Relaxed structures: Fm-3m CaO(100) on Pm-3m K3AuO(100)

9 cells of CaO(100) on 4 of K3AuO(100), with [01-1] along [001]; the film is strained by +2.0% and +2.0% in the plane and −0.7% along its normal. The learned potential PET-MAD placed the film on the substrate, for up to three pairs of terminations. DFT then relaxed up to 6 Å on each side of the interface, with the rest of the substrate held and the rest of the film rigid, and the same atoms of each slab alone.

The interface (20 Au, 72 Ca, 60 K and 92 O atoms), relaxed in r2SCAN+rVV10:
244
Lattice="0 10.371 0 -10.371 0 0 0 0 60.48" pbc="T T F"
Au -0.537 0.004 7.728
K -2.517 2.596 7.658
Au -0.537 5.189 7.728
K -2.517 7.782 7.658
K -7.944 0.003 9.729
K -7.944 5.189 9.729
K -10.331 2.594 9.962
K -10.331 7.78 9.962
O -2.728 2.595 10.121
O -2.728 7.78 10.121
O -7.795 2.593 10.237
O -7.795 7.778 10.237
K -2.496 0.002 10.441
K -2.496 5.187 10.441
K -5.277 2.589 10.561
K -5.277 7.774 10.561
Au -0.022 0.003 12.791
K -7.911 2.594 12.777
K -2.52 2.593 12.797
Au -0.022 5.188 12.791
K -7.911 7.779 12.777
K -2.52 7.779 12.797
Au -5.144 0.002 12.87
Au -5.144 5.187 12.87
K -7.778 0 15.378
K -2.593 0 15.378
O -7.778 2.593 15.378
K -5.186 2.593 15.378
O -2.593 2.593 15.378
K 0 2.593 15.378
K -7.778 5.186 15.378
K -2.593 5.186 15.378
O -7.778 7.778 15.378
K -5.186 7.778 15.378
O -2.593 7.778 15.378
K 0 7.778 15.378
Au -5.186 0 17.971
Au 0 0 17.971
K -7.778 2.593 17.971
K -2.593 2.593 17.971
Au -5.186 5.186 17.971
Au 0 5.186 17.971
K -7.778 7.778 17.971
K -2.593 7.778 17.971
K -7.778 0 20.563
K -2.593 0 20.563
O -7.778 2.593 20.563
K -5.186 2.593 20.563
O -2.593 2.593 20.563
K 0 2.593 20.563
K -7.778 5.186 20.563
K -2.593 5.186 20.563
O -7.778 7.778 20.563
K -5.186 7.778 20.563
O -2.593 7.778 20.563
K 0 7.778 20.563
Au -5.186 0 23.156
Au 0 0 23.156
K -7.778 2.593 23.156
K -2.593 2.593 23.156
Au -5.186 5.186 23.156
Au 0 5.186 23.156
K -7.778 7.778 23.156
K -2.593 7.778 23.156
K -7.778 0 25.749
K -2.593 0 25.749
O -7.778 2.593 25.749
K -5.186 2.593 25.749
O -2.593 2.593 25.749
K 0 2.593 25.749
K -7.778 5.186 25.749
K -2.593 5.186 25.749
O -7.778 7.778 25.749
K -5.186 7.778 25.749
O -2.593 7.778 25.749
K 0 7.778 25.749
Au -5.219 0.002 28.342
K -7.696 2.553 28.329
Au -10.33 5.185 28.281
Au -5.157 5.182 28.317
K -7.704 7.811 28.331
Au -10.292 10.368 28.272
K -2.695 2.539 28.351
K -2.695 7.842 28.354
K -0.067 2.582 30.609
K -7.622 5.183 30.627
K -0.07 7.779 30.61
K -7.652 10.368 30.821
O -2.573 2.562 30.879
O -2.575 7.814 30.882
O -7.875 2.607 30.973
O -7.878 7.758 30.976
K -5.102 2.535 31.111
K -5.101 7.84 31.132
K -2.689 5.186 31.275
K -2.672 0.004 31.536
Au -5.429 5.188 33.233
K -7.624 2.728 33.436
K -7.645 7.636 33.439
Au -5.539 10.364 33.51
Ca -2.755 1.709 36.248
O -7.948 3.405 36.197
Ca -6.165 5.162 36.214
Ca -2.77 5.16 36.234
O -7.949 6.917 36.198
Ca -2.754 8.612 36.248
Ca -9.686 1.685 36.312
Ca -6.149 1.664 36.279
O -4.468 3.411 36.323
O -1.011 3.435 36.285
Ca -9.687 5.161 36.278
O -4.467 6.91 36.325
O -1.011 6.885 36.285
Ca -9.687 8.635 36.314
Ca -6.148 8.656 36.28
O -7.959 10.344 36.295
O -1.016 10.346 36.286
O -4.436 10.345 36.366
O -9.659 1.706 38.599
O -6.208 1.702 38.598
O -2.735 1.707 38.6
Ca -7.92 3.434 38.583
Ca -4.472 3.435 38.607
Ca -1.03 3.436 38.604
O -9.648 5.16 38.58
O -6.217 5.161 38.58
O -2.745 5.16 38.589
Ca -7.92 6.888 38.584
Ca -4.471 6.886 38.608
Ca -1.03 6.885 38.604
O -9.66 8.614 38.6
O -6.208 8.619 38.598
O -2.734 8.614 38.6
Ca -7.926 10.346 38.613
Ca -4.455 10.346 38.632
Ca -1.034 10.346 38.612
Ca -9.659 1.704 40.97
Ca -6.202 1.704 40.97
Ca -2.745 1.704 40.97
O -7.93 3.432 40.97
O -4.473 3.432 40.97
O -1.016 3.432 40.97
Ca -9.659 5.16 40.97
Ca -6.202 5.16 40.97
Ca -2.745 5.16 40.97
O -7.93 6.889 40.97
O -4.473 6.889 40.97
O -1.016 6.889 40.97
Ca -9.659 8.617 40.97
Ca -6.202 8.617 40.97
Ca -2.745 8.617 40.97
O -7.93 10.346 40.97
O -4.473 10.346 40.97
O -1.016 10.346 40.97
O -9.659 1.704 43.35
O -6.202 1.704 43.35
O -2.745 1.704 43.35
Ca -7.93 3.432 43.35
Ca -4.473 3.432 43.35
Ca -1.016 3.432 43.35
O -9.659 5.16 43.35
O -6.202 5.16 43.35
O -2.745 5.16 43.35
Ca -7.93 6.889 43.35
Ca -4.473 6.889 43.35
Ca -1.016 6.889 43.35
O -9.659 8.617 43.35
O -6.202 8.617 43.35
O -2.745 8.617 43.35
Ca -7.93 10.346 43.35
Ca -4.473 10.346 43.35
Ca -1.016 10.346 43.35
Ca -9.659 1.704 45.73
Ca -6.202 1.704 45.73
Ca -2.745 1.704 45.73
O -7.93 3.432 45.73
O -4.473 3.432 45.73
O -1.016 3.432 45.73
Ca -9.659 5.16 45.73
Ca -6.202 5.16 45.73
Ca -2.745 5.16 45.73
O -7.93 6.889 45.73
O -4.473 6.889 45.73
O -1.016 6.889 45.73
Ca -9.659 8.617 45.73
Ca -6.202 8.617 45.73
Ca -2.745 8.617 45.73
O -7.93 10.346 45.73
O -4.473 10.346 45.73
O -1.016 10.346 45.73
O -9.659 1.704 48.109
O -6.202 1.704 48.109
O -2.745 1.704 48.109
Ca -7.93 3.432 48.109
Ca -4.473 3.432 48.109
Ca -1.016 3.432 48.109
O -9.659 5.16 48.109
O -6.202 5.16 48.109
O -2.745 5.16 48.109
Ca -7.93 6.889 48.109
Ca -4.473 6.889 48.109
Ca -1.016 6.889 48.109
O -9.659 8.617 48.109
O -6.202 8.617 48.109
O -2.745 8.617 48.109
Ca -7.93 10.346 48.109
Ca -4.473 10.346 48.109
Ca -1.016 10.346 48.109
Ca -9.657 1.703 50.481
Ca -6.2 1.703 50.481
Ca -2.743 1.703 50.481
O -7.932 3.431 50.474
O -4.475 3.431 50.474
O -1.018 3.431 50.474
Ca -9.657 5.16 50.481
Ca -6.2 5.16 50.481
Ca -2.743 5.16 50.481
O -7.932 6.888 50.474
O -4.475 6.888 50.474
O -1.018 6.888 50.474
Ca -9.657 8.617 50.481
Ca -6.2 8.617 50.481
Ca -2.743 8.617 50.481
O -7.932 10.345 50.474
O -4.475 10.345 50.474
O -1.018 10.345 50.474
O -9.66 1.7 52.793
O -6.203 1.7 52.793
O -2.746 1.7 52.793
Ca -7.93 3.429 52.818
Ca -4.473 3.429 52.818
Ca -1.016 3.429 52.818
O -9.66 5.157 52.793
O -6.203 5.157 52.793
O -2.746 5.157 52.793
Ca -7.93 6.886 52.818
Ca -4.473 6.886 52.818
Ca -1.016 6.886 52.818
O -9.66 8.614 52.793
O -6.203 8.614 52.793
O -2.746 8.614 52.793
Ca -7.93 10.343 52.818
Ca -4.473 10.343 52.818
Ca -1.016 10.343 52.818

The strained slab of Fm-3m CaO(100) alone (72 Ca and 72 O atoms), relaxed in r2SCAN+rVV10:
144
Lattice="0 10.371 0 -10.371 0 0 0 0 30.24" pbc="T T F"
Ca -9.657 1.704 6.852
Ca -6.2 1.704 6.852
Ca -2.743 1.704 6.852
O -7.929 3.432 6.87
O -4.472 3.432 6.87
O -1.015 3.432 6.87
Ca -9.657 5.16 6.852
Ca -6.2 5.16 6.852
Ca -2.743 5.16 6.852
O -7.929 6.889 6.87
O -4.472 6.889 6.87
O -1.015 6.889 6.87
Ca -9.657 8.617 6.852
Ca -6.2 8.617 6.852
Ca -2.743 8.617 6.852
O -7.929 10.346 6.87
O -4.472 10.346 6.87
O -1.015 10.346 6.87
O -9.657 1.704 9.175
O -6.2 1.704 9.175
O -2.743 1.704 9.175
Ca -7.928 3.432 9.185
Ca -4.471 3.432 9.185
Ca -1.014 3.432 9.185
O -9.657 5.161 9.175
O -6.2 5.161 9.175
O -2.743 5.161 9.175
Ca -7.928 6.889 9.185
Ca -4.471 6.889 9.185
Ca -1.014 6.889 9.185
O -9.657 8.618 9.175
O -6.2 8.618 9.175
O -2.743 8.618 9.175
Ca -7.928 10.346 9.185
Ca -4.471 10.346 9.185
Ca -1.014 10.346 9.185
Ca -9.657 1.705 11.551
Ca -6.2 1.705 11.551
Ca -2.743 1.705 11.551
O -7.928 3.433 11.551
O -4.471 3.433 11.551
O -1.014 3.433 11.551
Ca -9.657 5.162 11.551
Ca -6.2 5.162 11.551
Ca -2.743 5.162 11.551
O -7.928 6.89 11.551
O -4.471 6.89 11.551
O -1.014 6.89 11.551
Ca -9.657 8.618 11.551
Ca -6.2 8.618 11.551
Ca -2.743 8.618 11.551
O -7.928 10.347 11.551
O -4.471 10.347 11.551
O -1.014 10.347 11.551
O -9.657 1.705 13.931
O -6.2 1.705 13.931
O -2.743 1.705 13.931
Ca -7.928 3.433 13.931
Ca -4.471 3.433 13.931
Ca -1.014 3.433 13.931
O -9.657 5.162 13.931
O -6.2 5.162 13.931
O -2.743 5.162 13.931
Ca -7.928 6.89 13.931
Ca -4.471 6.89 13.931
Ca -1.014 6.89 13.931
O -9.657 8.618 13.931
O -6.2 8.618 13.931
O -2.743 8.618 13.931
Ca -7.928 10.347 13.931
Ca -4.471 10.347 13.931
Ca -1.014 10.347 13.931
Ca -9.657 1.705 16.311
Ca -6.2 1.705 16.311
Ca -2.743 1.705 16.311
O -7.928 3.433 16.311
O -4.471 3.433 16.311
O -1.014 3.433 16.311
Ca -9.657 5.162 16.311
Ca -6.2 5.162 16.311
Ca -2.743 5.162 16.311
O -7.928 6.89 16.311
O -4.471 6.89 16.311
O -1.014 6.89 16.311
Ca -9.657 8.618 16.311
Ca -6.2 8.618 16.311
Ca -2.743 8.618 16.311
O -7.928 10.347 16.311
O -4.471 10.347 16.311
O -1.014 10.347 16.311
O -9.657 1.705 18.69
O -6.2 1.705 18.69
O -2.743 1.705 18.69
Ca -7.928 3.433 18.69
Ca -4.471 3.433 18.69
Ca -1.014 3.433 18.69
O -9.657 5.162 18.69
O -6.2 5.162 18.69
O -2.743 5.162 18.69
Ca -7.928 6.89 18.69
Ca -4.471 6.89 18.69
Ca -1.014 6.89 18.69
O -9.657 8.618 18.69
O -6.2 8.618 18.69
O -2.743 8.618 18.69
Ca -7.928 10.347 18.69
Ca -4.471 10.347 18.69
Ca -1.014 10.347 18.69
Ca -9.655 1.704 21.062
Ca -6.198 1.704 21.062
Ca -2.741 1.704 21.062
O -7.93 3.432 21.055
O -4.473 3.432 21.055
O -1.016 3.432 21.055
Ca -9.655 5.161 21.062
Ca -6.198 5.161 21.062
Ca -2.741 5.161 21.062
O -7.93 6.889 21.055
O -4.473 6.889 21.055
O -1.016 6.889 21.055
Ca -9.655 8.618 21.062
Ca -6.198 8.618 21.062
Ca -2.741 8.618 21.062
O -7.93 10.346 21.055
O -4.473 10.346 21.055
O -1.016 10.346 21.055
O -9.658 1.701 23.374
O -6.201 1.701 23.374
O -2.744 1.701 23.374
Ca -7.928 3.43 23.399
Ca -4.471 3.43 23.399
Ca -1.014 3.43 23.399
O -9.658 5.158 23.374
O -6.201 5.158 23.374
O -2.744 5.158 23.374
Ca -7.928 6.887 23.399
Ca -4.471 6.887 23.399
Ca -1.014 6.887 23.399
O -9.658 8.615 23.374
O -6.201 8.615 23.374
O -2.744 8.615 23.374
Ca -7.928 10.344 23.399
Ca -4.471 10.344 23.399
Ca -1.014 10.344 23.399
